Relaxed structures from a DFT study of CF2C(O)O adsorbed on Cu(111)

They can include metastable forms and reference structures, such as a clean host or a free molecule. Learned potentials proposed many of the starting structures, and made any amorphous part.

A slab (C2Cu64F2O2), relaxed in rev-vdW-DF2 with the first 32 atoms held:
70
Lattice="10.2041 0 0 -5.102 8.837 0 0 0 22.5" pbc="T T F"
Cu 1.276 0.736 6
Cu 3.826 0.736 6
Cu 6.378 0.736 6
Cu 8.929 0.736 6
Cu 0 2.946 6
Cu 2.551 2.946 6
Cu 5.102 2.946 6
Cu 7.653 2.946 6
Cu -1.276 5.155 6
Cu 1.275 5.155 6
Cu 3.826 5.155 6
Cu 6.378 5.155 6
Cu -2.551 7.364 6
Cu 0 7.364 6
Cu 2.551 7.364 6
Cu 5.102 7.364 6
Cu 0 0 8.083
Cu 2.551 0 8.083
Cu 5.102 0 8.083
Cu 7.653 0 8.083
Cu -1.276 2.209 8.083
Cu 1.275 2.209 8.083
Cu 3.826 2.209 8.083
Cu 6.378 2.209 8.083
Cu -2.551 4.418 8.083
Cu 0 4.418 8.083
Cu 2.551 4.418 8.083
Cu 5.102 4.418 8.083
Cu -3.827 6.628 8.083
Cu -1.276 6.628 8.083
Cu 1.276 6.628 8.083
Cu 3.826 6.628 8.083
Cu 2.523 1.495 10.132
Cu 1.242 3.699 10.138
Cu 3.8 3.698 10.139
Cu -2.579 5.903 10.143
Cu -0.028 5.903 10.138
Cu 2.522 5.916 10.14
Cu 5.072 5.902 10.138
Cu -3.856 8.117 10.141
Cu -1.301 8.118 10.141
Cu -0.047 1.484 10.163
Cu 5.09 1.485 10.16
Cu 7.623 1.495 10.234
Cu -1.317 3.69 10.159
Cu 6.363 3.686 10.155
Cu 1.248 8.133 10.162
Cu 3.794 8.135 10.163
Cu 1.28 0.751 12.185
Cu 3.755 0.75 12.187
Cu -0.004 2.985 12.182
Cu 2.517 2.971 12.197
Cu 5.04 2.983 12.182
Cu -1.297 5.202 12.195
Cu 1.246 5.174 12.198
Cu 3.787 5.174 12.2
Cu 6.333 5.199 12.194
Cu -2.583 7.38 12.205
Cu -0.056 7.354 12.191
Cu 2.516 7.353 12.192
Cu 5.09 7.353 12.186
Cu 6.253 0.704 12.252
Cu 8.988 0.709 12.26
Cu 7.62 3.066 12.299
O 6.459 0.849 14.243
O 8.732 0.804 14.239
C 7.606 1.399 14.337
C 7.633 2.921 14.341
F -1.455 3.443 14.93
F 6.556 3.48 14.966

A slab (C2Cu64F2O2), relaxed in rev-vdW-DF2 with the first 32 atoms held:
70
Lattice="10.2041 0 0 -5.102 8.837 0 0 0 22.5" pbc="T T F"
Cu 1.276 0.736 6
Cu 3.826 0.736 6
Cu 6.378 0.736 6
Cu 8.929 0.736 6
Cu 0 2.946 6
Cu 2.551 2.946 6
Cu 5.102 2.946 6
Cu 7.653 2.946 6
Cu -1.276 5.155 6
Cu 1.275 5.155 6
Cu 3.826 5.155 6
Cu 6.378 5.155 6
Cu -2.551 7.364 6
Cu 0 7.364 6
Cu 2.551 7.364 6
Cu 5.102 7.364 6
Cu 0 0 8.083
Cu 2.551 0 8.083
Cu 5.102 0 8.083
Cu 7.653 0 8.083
Cu -1.276 2.209 8.083
Cu 1.275 2.209 8.083
Cu 3.826 2.209 8.083
Cu 6.378 2.209 8.083
Cu -2.551 4.418 8.083
Cu 0 4.418 8.083
Cu 2.551 4.418 8.083
Cu 5.102 4.418 8.083
Cu -3.827 6.628 8.083
Cu -1.276 6.628 8.083
Cu 1.276 6.628 8.083
Cu 3.826 6.628 8.083
Cu 5.077 1.494 10.137
Cu 3.791 3.695 10.14
Cu 6.35 3.697 10.139
Cu -2.585 5.905 10.132
Cu -0.029 5.905 10.141
Cu 2.526 5.91 10.138
Cu 5.071 5.912 10.138
Cu -1.305 8.118 10.141
Cu 1.251 8.12 10.143
Cu -0.035 1.488 10.234
Cu 2.504 1.484 10.163
Cu 7.642 1.484 10.155
Cu -1.292 3.687 10.16
Cu 1.233 3.69 10.163
Cu -3.86 8.136 10.163
Cu 3.798 8.133 10.159
Cu 3.829 0.753 12.186
Cu 6.316 0.753 12.193
Cu 2.542 2.982 12.192
Cu 5.065 2.971 12.199
Cu 7.589 2.982 12.182
Cu -1.324 5.211 12.187
Cu 1.255 5.21 12.191
Cu 3.794 5.171 12.198
Cu 6.338 5.173 12.197
Cu 5.065 7.348 12.182
Cu -2.562 7.353 12.185
Cu -0.031 7.385 12.204
Cu 2.498 7.36 12.195
Cu 1.328 0.7 12.26
Cu 8.806 0.706 12.299
Cu -0.035 3.07 12.253
O 1.11 0.865 14.24
O -0.056 2.815 14.244
C 8.93 0.768 14.341
C 0.035 1.546 14.338
F 3.928 8.378 14.932
F 7.91 1.427 14.963

A slab (C2Cu64F2O2), relaxed in rev-vdW-DF2 with the first 32 atoms held:
70
Lattice="10.2041 0 0 -5.102 8.837 0 0 0 22.5" pbc="T T F"
Cu 1.276 0.736 6
Cu 3.826 0.736 6
Cu 6.378 0.736 6
Cu 8.929 0.736 6
Cu 0 2.946 6
Cu 2.551 2.946 6
Cu 5.102 2.946 6
Cu 7.653 2.946 6
Cu -1.276 5.155 6
Cu 1.275 5.155 6
Cu 3.826 5.155 6
Cu 6.378 5.155 6
Cu -2.551 7.364 6
Cu 0 7.364 6
Cu 2.551 7.364 6
Cu 5.102 7.364 6
Cu 0 0 8.083
Cu 2.551 0 8.083
Cu 5.102 0 8.083
Cu 7.653 0 8.083
Cu -1.276 2.209 8.083
Cu 1.275 2.209 8.083
Cu 3.826 2.209 8.083
Cu 6.378 2.209 8.083
Cu -2.551 4.418 8.083
Cu 0 4.418 8.083
Cu 2.551 4.418 8.083
Cu 5.102 4.418 8.083
Cu -3.827 6.628 8.083
Cu -1.276 6.628 8.083
Cu 1.276 6.628 8.083
Cu 3.826 6.628 8.083
Cu -0.035 1.49 10.142
Cu 2.525 1.488 10.148
Cu -1.316 3.691 10.149
Cu 1.246 3.7 10.139
Cu -2.579 5.899 10.146
Cu -0.026 5.901 10.133
Cu 2.523 5.908 10.136
Cu -3.858 8.113 10.146
Cu -1.301 8.116 10.146
Cu 3.795 8.119 10.146
Cu 5.072 1.492 10.159
Cu 7.612 1.506 10.179
Cu 3.823 3.687 10.174
Cu 6.353 3.686 10.184
Cu 5.077 5.902 10.151
Cu 1.246 8.134 10.161
Cu 3.737 0.712 12.191
Cu 6.321 0.701 12.219
Cu 8.907 0.745 12.192
Cu 1.228 0.75 12.207
Cu -0.006 2.963 12.193
Cu 2.497 2.967 12.192
Cu -1.285 5.197 12.186
Cu 1.246 5.176 12.201
Cu 3.778 5.184 12.199
Cu 6.339 5.205 12.202
Cu -2.598 7.377 12.203
Cu -0.045 7.355 12.191
Cu 2.521 7.373 12.202
Cu 5.06 7.385 12.208
Cu 5.042 2.985 12.265
Cu 7.694 3.013 12.292
O 5.484 1.762 13.823
C 7.403 3.14 14.275
F 6.69 4.304 14.624
C 6.527 1.92 14.656
F -1.672 3.173 15.028
O 6.807 1.177 15.565

A slab (C2Cu64F2O2), relaxed in rev-vdW-DF2 with the first 32 atoms held:
70
Lattice="10.2041 0 0 -5.102 8.837 0 0 0 22.5" pbc="T T F"
Cu 1.276 0.736 6
Cu 3.826 0.736 6
Cu 6.378 0.736 6
Cu 8.929 0.736 6
Cu 0 2.946 6
Cu 2.551 2.946 6
Cu 5.102 2.946 6
Cu 7.653 2.946 6
Cu -1.276 5.155 6
Cu 1.275 5.155 6
Cu 3.826 5.155 6
Cu 6.378 5.155 6
Cu -2.551 7.364 6
Cu 0 7.364 6
Cu 2.551 7.364 6
Cu 5.102 7.364 6
Cu 0 0 8.083
Cu 2.551 0 8.083
Cu 5.102 0 8.083
Cu 7.653 0 8.083
Cu -1.276 2.209 8.083
Cu 1.275 2.209 8.083
Cu 3.826 2.209 8.083
Cu 6.378 2.209 8.083
Cu -2.551 4.418 8.083
Cu 0 4.418 8.083
Cu 2.551 4.418 8.083
Cu 5.102 4.418 8.083
Cu -3.827 6.628 8.083
Cu -1.276 6.628 8.083
Cu 1.276 6.628 8.083
Cu 3.826 6.628 8.083
Cu 5.066 1.487 10.14
Cu 7.626 1.488 10.139
Cu -1.309 3.696 10.132
Cu 1.247 3.696 10.141
Cu 3.802 3.701 10.138
Cu 6.347 3.703 10.138
Cu -0.029 5.909 10.141
Cu 2.527 5.911 10.143
Cu 1.251 8.122 10.138
Cu -0.017 1.478 10.16
Cu 2.51 1.481 10.163
Cu -2.584 5.927 10.163
Cu 5.074 5.924 10.159
Cu -3.86 8.117 10.233
Cu -1.321 8.112 10.162
Cu 3.816 8.112 10.155
Cu 3.819 0.774 12.192
Cu 6.342 0.762 12.199
Cu 8.865 0.773 12.182
Cu -0.048 3.002 12.187
Cu 2.532 3.001 12.191
Cu 5.071 2.963 12.198
Cu 7.614 2.964 12.197
Cu -1.286 5.144 12.185
Cu 6.341 5.139 12.182
Cu 1.245 5.177 12.205
Cu 3.775 5.152 12.195
Cu 0.004 7.381 12.187
Cu 2.491 7.382 12.194
Cu 1.24 0.862 12.252
Cu -2.498 7.327 12.259
Cu 4.983 7.336 12.301
O 1.236 0.613 14.245
O -2.697 7.503 14.241
C 5.122 7.401 14.341
C -3.773 8.182 14.338
F 5.225 6.174 14.932
F 4.102 8.057 14.966

A slab (C2Cu64F2O2), relaxed in rev-vdW-DF2 with the first 32 atoms held:
70
Lattice="10.2041 0 0 -5.102 8.837 0 0 0 22.5" pbc="T T F"
Cu 1.276 0.736 6
Cu 3.826 0.736 6
Cu 6.378 0.736 6
Cu 8.929 0.736 6
Cu 0 2.946 6
Cu 2.551 2.946 6
Cu 5.102 2.946 6
Cu 7.653 2.946 6
Cu -1.276 5.155 6
Cu 1.275 5.155 6
Cu 3.826 5.155 6
Cu 6.378 5.155 6
Cu -2.551 7.364 6
Cu 0 7.364 6
Cu 2.551 7.364 6
Cu 5.102 7.364 6
Cu 0 0 8.083
Cu 2.551 0 8.083
Cu 5.102 0 8.083
Cu 7.653 0 8.083
Cu -1.276 2.209 8.083
Cu 1.275 2.209 8.083
Cu 3.826 2.209 8.083
Cu 6.378 2.209 8.083
Cu -2.551 4.418 8.083
Cu 0 4.418 8.083
Cu 2.551 4.418 8.083
Cu 5.102 4.418 8.083
Cu -3.827 6.628 8.083
Cu -1.276 6.628 8.083
Cu 1.276 6.628 8.083
Cu 3.826 6.628 8.083
Cu -0.03 1.487 10.134
Cu 2.522 1.484 10.14
Cu 5.07 1.485 10.145
Cu 7.626 1.488 10.131
Cu 1.243 3.704 10.142
Cu 3.797 3.699 10.14
Cu 6.351 3.703 10.145
Cu 2.516 5.908 10.142
Cu 5.078 5.91 10.14
Cu -3.839 8.107 10.146
Cu 3.799 8.119 10.134
Cu -1.309 3.712 10.155
Cu -2.568 5.919 10.197
Cu -0.048 5.919 10.199
Cu -1.309 8.101 10.198
Cu 1.233 8.114 10.156
Cu 1.227 0.776 12.187
Cu 3.79 0.801 12.192
Cu 6.361 0.791 12.188
Cu 8.895 0.755 12.196
Cu -0.02 2.931 12.184
Cu 7.597 2.932 12.188
Cu 2.52 2.969 12.203
Cu 5.058 2.97 12.206
Cu -1.322 5.067 12.249
Cu 1.271 5.157 12.195
Cu 3.79 5.169 12.203
Cu 6.303 5.152 12.192
Cu 0.052 7.449 12.25
Cu 2.552 7.388 12.184
Cu 5.042 7.385 12.186
Cu -2.666 7.428 12.298
O -1.233 5.297 14.238
O -0.113 7.272 14.241
C -1.173 6.568 14.328
C -2.501 7.322 14.329
F -3.507 6.627 14.937
F -2.424 8.536 14.947
